Relaxed surfaces of CoGaGe2Mg2 (P-4m2)

Miller indices refer to the conventional cell with roughly a = 3.9 Å, c = 6.3 Å. A slab's termination, or an adsorbate's site, needn't be the most stable one. Unless it was free, the lattice is the bulk crystal's, which may come from another functional.

A (111) slab (5 Co, 5 Ga, 10 Ge and 10 Mg atoms), relaxed in r2SCAN:
30
Lattice="5.4688 0 0 2.7344 7.0985 0 0 0 25.6841" pbc="T T F"
Ge 1.453 0.769 7.106
Mg 4.112 1.425 7.462
Ga 2.524 5.971 7.566
Mg 6.756 3.451 8.014
Co 5.518 6.133 8.053
Ge 4.043 4.096 8.272
Ge 6.946 6.941 9.789
Mg 1.407 0.443 9.877
Ga 5.409 4.959 10.288
Co 2.793 4.961 10.448
Mg 4.109 2.434 10.686
Ge 1.387 2.986 10.884
Ge 4.134 5.976 12.234
Mg 6.839 6.458 12.502
Ga 2.733 3.939 12.842
Co 5.461 3.939 12.842
Mg 1.37 1.419 13.182
Ge 4.134 1.902 13.45
Ge 6.856 4.891 14.8
Mg 4.109 5.443 14.998
Co 2.793 2.916 15.236
Ga 5.409 2.918 15.396
Mg 4.141 0.335 15.808
Ge 1.477 0.936 15.895
Ge 4.043 3.781 17.412
Co 5.518 1.744 17.631
Mg 6.756 4.426 17.67
Ga 2.524 1.906 18.118
Mg 4.112 6.452 18.222
Ge 4.187 0.01 18.579

A (001) slab (2 Co, 2 Ga, 4 Ge and 4 Mg atoms), relaxed in r2SCAN:
12
Lattice="3.8671 0 0 0 3.8671 0 0 0 25.2534" pbc="T T F"
Mg 0 1.934 7.262
Ge 1.934 0 7.61
Ga 1.934 1.934 9.349
Co 0 0 9.358
Ge 0 1.934 10.986
Mg 1.934 0 11.532
Mg 0 1.934 13.722
Ge 1.934 0 14.267
Co 0 0 15.895
Ga 1.934 1.934 15.904
Ge 0 1.934 17.643
Mg 1.934 0 17.991

A (112) slab (5 Co, 5 Ga, 10 Ge and 10 Mg atoms), relaxed in r2SCAN:
30
Lattice="5.4688 0 0 0 8.5335 0 0 0 23.4259" pbc="T T F"
Mg 1.399 2.708 7.328
Ge 4.117 3.033 7.295
Ga 2.664 5.091 7.316
Ge 4.22 7.029 7.353
Co 0.041 5.057 7.802
Mg 1.399 7.473 7.903
Mg 3.996 0.727 8.939
Ge 1.302 1.157 9.579
Ga 5.28 3.25 9.629
Ge 1.469 5.24 9.667
Co 2.772 3.167 9.847
Mg 4.127 5.826 9.933
Mg 1.38 7.493 11.284
Ge 4.135 7.937 11.581
Ga 2.728 1.524 11.713
Co 5.441 1.524 11.713
Ge 4.135 3.644 11.845
Mg 1.38 4.088 12.142
Mg 4.127 5.755 13.493
Co 2.772 8.415 13.579
Ge 1.302 1.891 13.847
Ge 1.469 6.342 13.759
Ga 5.28 8.331 13.797
Mg 3.996 2.321 14.486
Mg 1.399 4.108 15.523
Co 0.041 6.524 15.624
Ge 4.117 0.015 16.131
Mg 1.399 0.34 16.098
Ge 4.22 4.552 16.073
Ga 2.664 6.49 16.11
